Relaxed point defects in Sb4Se3S3 (Pmc21)

Each is one defect in a periodic cell, named by the atoms that it adds and removes. Nearby atoms may have rearranged, and its site needn't be the most stable one. Unless it was free, the lattice is the bulk crystal's, which may come from another functional.

One interstitial Al atom (AlS18Sb24Se18, charge +3), loosely relaxed in r2SCAN+rVV10:
61
Lattice="0 11.4071 0 0 0 11.6107 11.7391 0 0" pbc="T T T"
Se 11.734 6.948 0.211
Se 3.903 7.051 0.262
Se 7.846 7.055 0.265
S 2.007 2.304 1.006
S 5.907 2.273 1.045
S 9.816 2.302 0.999
Sb 5.877 8.946 1.319
Sb 2.007 9.143 1.338
Sb 9.749 9.146 1.348
Se 0.005 10.92 2.126
Se 3.926 10.863 2.106
Se 7.814 10.864 2.114
Al 0.012 6.284 2.47
S 1.873 5.15 3.022
S 9.89 5.161 3.02
S 5.861 5.049 3.071
Sb 4.037 3.252 3.702
Sb 7.672 3.25 3.695
Sb 11.727 3.04 3.802
S 0.043 7.904 4.006
S 3.944 7.836 4.057
S 7.83 7.83 4.062
Se 5.864 1.473 4.695
Se 1.97 1.367 4.806
Se 9.747 1.376 4.793
Sb 9.719 6.549 5.19
Sb 2.043 6.552 5.18
Sb 5.873 6.558 5.167
Sb 3.887 10.246 5.704
Sb 7.789 10.241 5.702
Sb 11.702 10.58 5.761
Se 3.873 4.368 6.048
Se 7.864 4.382 6.038
Se 11.732 4.278 6.096
S 1.877 9.163 6.81
S 9.769 9.17 6.827
S 5.824 9.096 6.871
Sb 1.953 2.436 7.223
Sb 9.745 2.438 7.219
Sb 5.852 2.306 7.273
Se 3.925 0.536 7.862
Se 7.789 0.534 7.858
Se 11.721 0.598 7.946
S 1.921 6.36 8.765
S 5.874 6.352 8.789
S 9.822 6.367 8.766
Sb 0.014 8.117 9.272
Sb 3.929 8.09 9.483
Sb 7.816 8.09 9.484
S 3.927 3.522 9.727
S 7.785 3.515 9.716
S 11.725 3.505 9.73
Se 1.939 10.016 10.508
Se 5.875 9.992 10.546
Se 9.817 10.024 10.523
Sb 1.953 4.793 10.78
Sb 5.867 4.847 10.806
Sb 9.764 4.787 10.777
Sb 0.03 1.062 11.535
Sb 3.942 1.077 11.533
Sb 7.858 1.058 11.537

One interstitial Al atom (AlS18Sb24Se18, charge +1), loosely relaxed in r2SCAN+rVV10:
61
Lattice="0 11.4071 0 0 0 11.6107 11.7391 0 0" pbc="T T T"
Se 0.009 7.01 0.237
Se 3.889 7.103 0.291
Se 7.857 7.094 0.291
S 2.011 2.312 1.024
S 5.915 2.307 1.049
S 9.815 2.339 1.018
Sb 5.88 9.046 1.345
Sb 1.995 9.189 1.314
Sb 9.773 9.171 1.316
Se 3.938 10.914 2.103
Se 7.823 10.911 2.105
Se 0.002 10.955 2.152
Al 11.737 6.289 2.447
S 1.878 5.181 3.031
S 9.856 5.2 3.032
S 5.887 5.037 3.055
Sb 4.001 3.239 3.705
Sb 7.708 3.221 3.709
Sb 11.731 3.029 3.852
S 3.997 7.769 3.988
S 7.775 7.791 3.989
S 0.023 7.896 4.012
Se 1.997 1.421 4.799
Se 9.751 1.387 4.815
Se 5.857 1.585 4.754
Sb 5.88 6.404 5.169
Sb 1.959 6.475 5.245
Sb 9.778 6.485 5.238
Sb 7.344 9.985 5.231
Sb 4.387 9.944 5.264
Sb 11.726 10.364 5.87
Se 3.862 4.437 6.03
Se 7.894 4.421 6.036
Se 11.735 4.393 6.084
S 5.88 8.923 6.973
S 1.694 8.97 6.979
S 9.955 9.074 7.002
Sb 2.032 2.34 7.271
Sb 9.672 2.315 7.274
Sb 5.848 2.29 7.413
Se 3.952 0.534 7.822
Se 7.749 0.535 7.837
Se 0.016 0.606 7.962
S 9.762 6.343 8.727
S 1.972 6.344 8.764
S 5.863 6.36 8.861
Sb 11.668 8.232 8.884
Sb 3.882 8.112 9.498
Sb 7.78 8.12 9.509
S 3.935 3.553 9.811
S 7.773 3.567 9.795
S 11.731 3.559 9.767
Se 1.965 10.137 10.525
Se 9.791 10.112 10.528
Se 5.873 10.041 10.552
Sb 1.914 4.892 10.818
Sb 9.811 4.89 10.801
Sb 5.859 4.869 10.911
Sb 3.922 1.138 11.468
Sb 7.865 1.158 11.481
Sb 0.026 1.075 11.56

One interstitial Al atom (AlS18Sb24Se18, charge +2, atomic moments summing to 0.5 μB), relaxed in r2SCAN+rVV10:
61
Lattice="0 11.4071 0 0 0 11.6107 11.7391 0 0" pbc="T T T"
Se 0.006 6.953 0.278
Se 3.9 7.067 0.258
Se 7.844 7.069 0.263
S 2.003 2.311 1.015
S 5.912 2.297 1.034
S 9.817 2.321 1.011
Sb 5.88 9.01 1.335
Sb 1.986 9.133 1.296
Sb 9.778 9.125 1.308
Se 0.006 10.916 2.128
Se 3.926 10.88 2.092
Se 7.829 10.877 2.103
Al 0.01 6.248 2.493
S 1.881 5.13 3.079
S 5.866 5.059 3.077
S 9.881 5.141 3.088
Sb 4.037 3.254 3.713
Sb 7.683 3.259 3.697
Sb 11.725 3.022 3.828
S 0.052 7.879 4.034
S 3.943 7.833 4.059
S 7.84 7.817 4.085
Se 5.879 1.481 4.696
Se 1.976 1.365 4.808
Se 9.739 1.37 4.802
Sb 5.872 6.544 5.18
Sb 2.033 6.552 5.219
Sb 9.738 6.508 5.257
Sb 3.933 10.208 5.627
Sb 7.751 10.185 5.629
Sb 11.706 10.525 5.778
Se 0.001 4.265 6.122
Se 3.879 4.366 6.061
Se 7.863 4.39 6.051
S 1.899 9.16 6.801
S 9.757 9.175 6.827
S 5.826 9.079 6.864
Sb 1.974 2.402 7.237
Sb 9.731 2.399 7.237
Sb 5.851 2.276 7.282
Se 3.938 0.503 7.843
Se 7.78 0.507 7.828
Se 11.727 0.586 7.949
S 1.927 6.358 8.734
S 9.798 6.357 8.731
S 5.867 6.371 8.791
Sb 11.713 8.104 9.071
Sb 3.899 8.118 9.487
Sb 7.802 8.111 9.488
S 3.914 3.543 9.736
S 7.798 3.541 9.727
S 11.723 3.525 9.747
Se 5.872 10.013 10.543
Se 1.945 10.063 10.491
Se 9.806 10.053 10.507
Sb 9.782 4.837 10.789
Sb 1.928 4.851 10.789
Sb 5.862 4.85 10.807
Sb 0.03 1.074 11.547
Sb 3.925 1.094 11.513
Sb 7.867 1.084 11.524
